Relaxed crystal structures

Co2(AsO4)Cl (P21/m), relaxed in PBE:
{"group": "P2_1/m", "cell": {"a": 4.964, "b": 6.675, "c": 6.884, "beta": 91.53}, "sites": [["Co", "2a", 0, 0, 0], ["Co", "2e", 0.3531, 0.25, 0.2665], ["As", "2e", 0.4915, 0.25, 0.7595], ["O", "2e", 0.2408, 0.25, 0.9366], ["O", "2e", 0.3249, 0.25, 0.5435], ["O", "4f", 0.302, 0.5423, 0.2013], ["Cl", "2e", 0.8321, 0.25, 0.2366]]}

Sr2NiO2Cl2 (I4/mmm), relaxed in PBE:
{"group": "I4/mmm", "cell": {"a": 3.909, "c": 16.904}, "sites": [["Ni", "2a", 0, 0, 0], ["O", "4c", 0, 0.5, 0], ["Sr", "4e", 0, 0, 0.397], ["Cl", "4e", 0, 0, 0.1788]]}

Cs2Fe2O3Cl2 (R32), relaxed in PBE:
{"group": "R32", "cell": {"a": 5.875, "c": 25.94}, "sites": [["Cs", "6c", 0, 0, 0.0843], ["Fe", "6c", 0, 0, 0.316], ["Cl", "6c", 0, 0, 0.2238], ["O", "9d", 0.42, 0, 0]]}

CsFe2O3Cl (P6322), relaxed in PBE:
{"group": "P6_322", "cell": {"a": 5.864, "c": 11.057}, "sites": [["Cs", "2b", 0, 0, 0.25], ["Fe", "4f", "1/3", "2/3", 0.0317], ["Cl", "2c", "1/3", "2/3", 0.25], ["O", "6g", 0.4127, 0, 0]]}

Cs4Fe4O7Cl2 (P-3), relaxed in PBE:
{"group": "P-3", "cell": {"a": 5.93, "c": 13.675}, "sites": [["O", "1a", 0, 0, 0], ["Fe", "2c", 0, 0, 0.1353], ["O", "6g", 0.2315, 0.3352, 0.1763], ["Fe", "2d", "1/3", "2/3", 0.2144], ["Cl", "2d", "1/3", "2/3", 0.3904], ["Cs", "2d", "2/3", "1/3", 0.0585], ["Cs", "2d", "2/3", "1/3", 0.349]]}

K4Fe4O7Cl2 (P-3), relaxed in PBE:
{"group": "P-3", "cell": {"a": 5.605, "c": 12.961}, "sites": [["O", "1a", 0, 0, 0], ["Fe", "2c", 0, 0, 0.1423], ["O", "6g", 0.2932, 0.3367, 0.1821], ["Fe", "2d", "1/3", "2/3", 0.2228], ["Cl", "2d", "1/3", "2/3", 0.4042], ["K", "2d", "2/3", "1/3", 0.0533], ["K", "2d", "2/3", "1/3", 0.3438]]}

K3Fe2O4Cl (C222), relaxed in PBE:
{"group": "C222", "cell": {"a": 4.38, "b": 23.789, "c": 4.427}, "sites": [["Cl", "2a", 0, 0, 0], ["K", "2c", 0.5, 0, 0.5], ["K", "4g", 0, 0.143, 0], ["O", "4g", 0, 0.2916, 0], ["O", "4h", 0, 0.2035, 0.5], ["Fe", "4k", 0.25, 0.25, 0.2657]]}

Sr3Fe2O4Cl2 (I4/mmm), relaxed in PBE:
{"group": "I4/mmm", "cell": {"a": 3.989, "c": 22.756}, "sites": [["Fe", "4e", 0, 0, 0.062], ["O", "8g", 0, 0.5, 0.0756], ["Sr", "2b", 0, 0, 0.5], ["Sr", "4e", 0, 0, 0.3505], ["Cl", "4e", 0, 0, 0.201]]}
